Relaxed structures from a DFT study of a Si dangling bond (backed by three Si) near the interface of SiO2 on Si0.75Ge0.25(001) strained to Si

They can include metastable forms and reference structures, such as a clean host or a free molecule. Learned potentials proposed many of the starting structures, and made any amorphous part.

A periodic cell (Ge40H11O138Si226, charge -1), relaxed in HSE06:
415
Lattice="10.8886 10.8886 0 -10.8886 10.8886 0 0.5327 0.1803 30.2467" pbc="T T T"
O -8.063 8.196 0.178
O 2.825 8.189 0.179
O -2.561 2.71 0.282
O -2.558 13.598 0.283
Si -3.48 18.186 0.498
Si 1.675 7.093 0.617
Si -6.948 9.32 0.648
Si -6.475 14.998 0.649
Si 4.417 15.014 0.649
Si 1.659 17.996 0.621
Si 3.978 9.283 0.663
Si -9.594 12.169 0.728
Si 1.293 12.157 0.727
Si -1.809 19.92 0.734
Si -3.423 7.375 0.794
Si -1.73 9.107 0.768
Si 7.263 12.44 0.79
Si -3.633 12.457 0.782
Si -1.443 3.773 0.862
Si -1.472 14.703 0.876
Si 2.835 5.416 1.869
Si 5.669 8.141 1.894
Si 2.827 16.313 1.862
Si -2.616 16.477 1.942
Si -2.563 5.517 1.997
Si -5.3 8.205 1.96
Si 0.107 8.199 1.983
Si -8.065 10.918 1.994
Si 2.84 10.907 1.979
Si 0.072 19.096 1.961
Si 8.309 10.819 2.09
Si -2.585 10.852 2.11
Si 5.682 13.646 2.061
Si -5.198 13.657 2.074
Si 0.054 2.6 2.195
Si 0.058 13.51 2.173
Si 4.239 6.795 3.244
Si 1.514 4.064 3.321
Si -6.681 6.782 3.271
Si -9.426 9.534 3.341
Si -6.672 12.292 3.331
Si 4.214 12.286 3.331
Si 1.515 14.957 3.323
Si -3.893 4.139 3.407
Si -1.181 6.805 3.387
Si 1.484 9.548 3.353
Si 6.851 9.525 3.375
Si -4.024 9.552 3.415
Si -3.868 15.058 3.388
Si -1.2 17.682 3.352
Si -1.26 12.18 3.519
Si 9.603 12.157 3.515
Si -8.018 8.174 4.664
Si -2.584 8.186 4.719
Si 2.89 8.166 4.652
Si -8.009 13.644 4.722
Si 2.882 13.645 4.715
Ge -5.348 16.337 4.735
Ge 0.148 16.311 4.745
Ge 5.539 16.338 4.747
Si -2.589 19.07 4.688
Si -2.575 2.749 4.786
Ge 0.154 5.407 4.761
Ge 0.133 10.823 4.836
Ge -5.373 10.915 4.79
Ge 5.531 10.903 4.77
Si -2.573 13.653 4.775
Ge 0.124 21.706 4.833
Ge -3.941 6.837 6.15
Ge 1.549 6.831 6.126
Si -6.727 9.502 6.136
Si 4.169 9.507 6.127
Ge -9.372 12.276 6.15
Si -6.688 14.972 6.149
Ge -3.938 17.729 6.136
Ge 1.541 17.713 6.133
Si -1.22 4.058 6.173
Si -1.268 9.482 6.188
Ge -3.949 12.302 6.173
Ge 1.524 12.282 6.154
Ge 6.928 12.293 6.177
Si -1.211 14.954 6.165
Si 4.197 14.968 6.154
Si -1.281 20.358 6.175
Si -2.575 5.425 7.519
Si 2.878 5.442 7.54
Si -5.344 8.198 7.528
Si 0.122 8.153 7.525
Si 5.548 8.196 7.519
Si -8.038 10.869 7.53
Si -2.589 10.885 7.543
Si 2.857 10.867 7.526
Si 8.299 10.879 7.538
Si -5.337 13.649 7.544
Si 5.552 13.649 7.547
Si -2.576 16.315 7.509
Si 2.879 16.333 7.544
Si 0.115 19.042 7.522
Si 0.127 2.725 7.556
Si 0.127 13.619 7.553
Si 1.52 4.066 8.886
Si -1.234 6.794 8.872
Si 4.208 6.836 8.9
Si -3.965 9.534 8.889
Si 1.487 9.51 8.876
Si 6.922 9.531 8.885
Si -6.701 12.273 8.86
Si -1.249 12.263 8.909
Si 4.187 12.272 8.861
Si 9.635 12.258 8.906
Si -3.929 14.97 8.887
Si 1.52 14.955 8.887
Si 6.957 14.969 8.892
Si -1.237 17.681 8.87
Si 4.207 17.722 8.906
Si 1.481 20.396 8.875
Si -2.59 8.16 10.216
Si -2.592 19.047 10.214
Ge 0.122 5.407 10.262
Si 2.85 8.197 10.272
Ge -5.358 10.915 10.261
Ge 0.113 10.86 10.279
Ge 5.531 10.913 10.259
Si -8.004 13.624 10.265
Si -2.59 13.634 10.289
Si 2.885 13.624 10.265
Si 8.299 13.631 10.289
Ge -5.307 16.33 10.274
Ge 0.12 16.297 10.261
Ge 5.582 16.331 10.28
Si 2.847 19.087 10.273
Ge 0.112 21.748 10.279
Si -1.286 9.475 11.631
Si 9.601 9.474 11.63
Si -1.232 4.066 11.688
Ge -3.91 6.831 11.692
Ge 1.514 6.792 11.675
Si -6.725 9.571 11.667
Si 4.165 9.571 11.666
Ge -9.354 12.254 11.668
Ge -3.997 12.305 11.704
Ge 1.535 12.255 11.669
Ge 6.89 12.304 11.704
Si -6.664 14.958 11.675
Si -1.231 14.956 11.689
Si 4.224 14.957 11.677
Ge -3.912 17.718 11.689
Ge 1.513 17.68 11.676
Si 0.148 2.717 13.03
Si 0.047 8.113 13.005
Si -5.34 8.239 12.984
Si 5.548 8.237 12.983
Si -2.657 10.818 12.978
Si 8.232 10.817 12.978
Si 0.148 13.606 13.031
Si 0.046 19.002 13.005
Si -2.552 5.427 13.085
Si 2.919 5.423 13.059
Si -8.029 10.901 13.125
Si 2.86 10.901 13.125
Si -2.553 16.316 13.085
Si 2.918 16.312 13.061
Si -5.36 13.676 13.157
Si 5.529 13.676 13.158
Si -1.275 12.177 14.236
Si 9.614 12.177 14.235
Si 1.424 9.437 14.311
Si 1.424 20.326 14.311
Si 1.555 4.047 14.389
Si 4.262 6.888 14.358
Si -4.013 9.525 14.411
Si 6.876 9.524 14.41
Si 1.555 14.935 14.39
Si 4.263 17.776 14.358
Si -1.249 6.803 14.482
Si -6.715 12.309 14.55
Si -3.913 15.022 14.489
Si 6.975 15.022 14.489
Si -1.25 17.692 14.482
Si 4.173 12.309 14.55
Si 0.008 10.757 15.58
Si 10.897 10.758 15.58
Si 2.807 8.158 15.696
Si -2.514 13.534 15.678
Si 8.375 13.534 15.677
Si 2.807 19.047 15.696
Ge 0.205 5.41 15.785
Ge -5.119 5.748 15.832
Ge 5.769 5.748 15.831
Si -2.634 8.213 15.794
Si 8.254 8.213 15.793
Ge 0.204 16.3 15.786
Si 3.01 2.97 15.936
Ge -5.31 10.916 15.887
Ge 5.578 10.915 15.887
Si 3.01 13.858 15.938
O 1.059 0.885 16.317
O 1.06 11.774 16.317
Si -0.818 3.625 16.951
Si -0.817 14.513 16.952
Si 4.201 4.604 17.064
Si 1.809 6.571 17.102
Si -6.926 9.614 17.087
Si 3.962 9.614 17.087
Si -1.483 9.754 17.071
Si 9.404 9.755 17.069
Si -3.592 12.054 17.129
Si 7.296 12.054 17.128
Si 4.201 15.493 17.066
Si 1.809 17.46 17.102
Si 0.799 2.021 17.442
O 2.306 2.633 17.437
Si 0.799 12.908 17.442
O 2.306 13.52 17.439
Ge -3.958 7.181 17.504
Ge 6.929 7.182 17.502
O 3.02 5.604 17.631
O -2.523 10.909 17.625
O 8.366 10.91 17.624
O 3.02 16.494 17.632
H -7.859 10.543 17.78
H 3.029 10.543 17.779
H -1.264 4.01 18.301
O -5.871 14.871 18.328
H -1.261 14.896 18.303
O 5.017 14.874 18.33
O 1.089 7.211 18.412
O -0.903 8.962 18.385
O -4.084 12.915 18.424
O 6.803 12.916 18.422
O 1.089 18.102 18.413
O -0.903 19.852 18.382
Si -5.554 8.574 18.617
Si 5.333 8.573 18.617
O 0.3 1.261 18.779
O 0.298 12.148 18.777
O -3.348 4.481 19.15
Si -0.262 7.681 19.148
Si -4.575 14.302 19.092
Si 6.314 14.302 19.093
O -3.349 15.37 19.146
Si -0.263 18.571 19.147
O -1.305 6.43 19.195
O -1.305 17.319 19.191
Si -2.882 6.03 19.386
Si -2.882 16.919 19.383
O -4.963 9.866 19.459
O 5.925 9.866 19.458
O -6.134 7.551 19.769
O 4.754 7.551 19.769
Si 0.025 1.272 20.365
Si 0.025 12.158 20.363
O 0.159 8.168 20.63
O -5.058 14.005 20.587
O 5.831 14.003 20.588
O 0.155 19.059 20.629
O -1.56 12.099 20.74
O 9.328 12.102 20.738
O 0.664 2.633 20.918
O 0.666 13.519 20.915
O -3.139 6.324 20.974
Si -5.254 10.426 20.954
Si 5.635 10.425 20.953
O -10.195 10.806 20.964
O 0.694 10.803 20.961
O -6.247 11.692 21.012
O 4.639 11.691 21.012
O -3.139 17.213 20.971
O -7.638 13.875 21.242
O 3.252 13.874 21.243
Si -6.32 7.689 21.376
Si 4.571 7.688 21.377
Si -6.18 13.248 21.457
Si 4.709 13.245 21.457
Si 0.04 9.46 21.59
O -3.853 10.911 21.565
O 7.035 10.915 21.562
Si 0.038 20.351 21.591
O 1.594 4.988 21.656
O 3.051 7.28 21.733
O 1.595 15.874 21.651
O 3.05 18.167 21.731
Si 1.783 3.369 21.809
O -5.959 9.22 21.782
O 4.933 9.219 21.782
O -1.541 9.726 21.832
O 9.346 9.731 21.835
Si -2.299 11.154 21.842
Si 8.589 11.159 21.842
Si 1.783 14.256 21.807
O -5.35 6.707 22.202
O 5.541 6.705 22.201
Si -3.863 6.125 22.416
Si -3.859 17.014 22.414
Si 2.335 6.098 22.569
Si 2.333 16.984 22.566
O -3.915 4.571 22.877
O -3.911 15.458 22.873
O 0.772 9.183 22.99
O -5.677 13.431 22.983
O 5.212 13.428 22.983
O 0.77 20.07 22.99
O 1.532 2.838 23.307
O -2.154 11.833 23.289
O 8.731 11.843 23.287
O 1.532 13.725 23.306
O 3.473 5.274 23.367
O 3.471 16.162 23.366
O -3.158 6.97 23.603
O -3.151 17.858 23.598
O 1.342 6.73 23.664
O 1.336 17.614 23.658
Si -4.689 14.397 23.829
Si 6.196 14.396 23.831
H 1.964 3.255 24.057
H 1.956 14.147 24.057
Si 0.665 8.101 24.18
Si 0.665 18.985 24.179
O -0.864 7.782 24.498
O -0.862 18.67 24.507
Si -2.799 12.102 24.737
Si 8.088 12.105 24.737
O -3.683 13.453 24.66
O 7.204 13.457 24.665
Si 3.92 5.129 24.902
Si -2.294 7.24 24.945
O -5.562 15.239 24.898
O 5.319 15.235 24.899
Si 3.913 16.015 24.902
Si -2.296 18.128 24.948
O -3.704 10.817 25.171
O 7.183 10.82 25.168
O 1.37 8.677 25.491
O 1.386 19.556 25.483
O 2.738 4.229 25.557
O 4.063 6.581 25.572
O 2.727 15.122 25.559
O 4.064 17.466 25.574
O -1.566 12.348 25.748
O 9.323 12.355 25.744
O -2.138 5.842 25.758
O -2.147 16.73 25.759
O -2.936 8.384 25.902
O 7.948 8.388 25.894
O -5.448 8.835 25.973
O 5.436 8.841 25.973
H -8.039 10.624 26.117
H 2.84 10.631 26.122
Si -4.008 9.57 26.171
Si 6.878 9.574 26.172
O 0.765 2.7 26.401
O 0.762 13.583 26.406
Si -6.347 7.668 26.671
Si 4.543 7.671 26.672
Si -8.742 9.461 26.668
Si 2.144 9.463 26.672
Si -0.73 2.248 26.878
Si 2.037 3.58 26.862
Si -0.734 13.137 26.88
Si 2.032 14.468 26.866
O -1.523 3.629 27.214
Si -1.906 5.207 27.231
O -1.528 14.514 27.213
Si -1.908 16.098 27.234
O -7.649 8.407 27.283
O 3.234 8.406 27.28
O -7.756 13.533 27.58
O 3.134 13.526 27.568
O -3.969 10.197 27.668
O 6.917 10.209 27.662
O 5.311 15.048 27.666
O -5.581 15.059 27.67
O 1.62 4.787 27.837
O -5.495 6.84 27.78
O 5.389 6.843 27.78
O 1.08 9.967 27.781
O 1.077 20.857 27.767
O -0.697 6.042 27.94
O 1.626 15.662 27.855
O -0.682 16.924 27.919
O 5.365 12.348 28.009
O -5.514 12.351 27.987
O -3.28 5.388 28.051
O -0.55 12.077 28.096
O 10.344 12.084 28.095
O -3.281 16.264 28.053
Si -6.306 13.732 28.263
Si 4.574 13.727 28.268
Si 6.03 16.345 28.344
Si -4.854 16.358 28.354
Si -4.735 11.14 28.742
Si 0.581 5.541 28.811
Si 0.129 10.779 28.808
Si 11.023 10.779 28.807
Si 6.152 11.131 28.752
Si 0.578 16.43 28.816
O -0.967 9.755 29.433
O 9.931 9.772 29.436
O 1.391 6.733 29.534
O 1.402 17.621 29.529
H -3.167 7.313 29.607
O -5.781 10.214 29.559
O 5.107 10.207 29.567
O -3.668 11.841 29.72
O 7.22 11.844 29.721
O -6.464 14.016 29.848
O 4.4 14.051 29.843
O 0.013 4.477 29.872
O 0.002 15.377 29.88
O -5.129 16.251 29.949
O 5.787 16.259 29.947
H 2.389 2.436 30.039
H 2.383 13.272 29.996
O -9.884 11.27 30.067
O 0.958 11.252 30.103
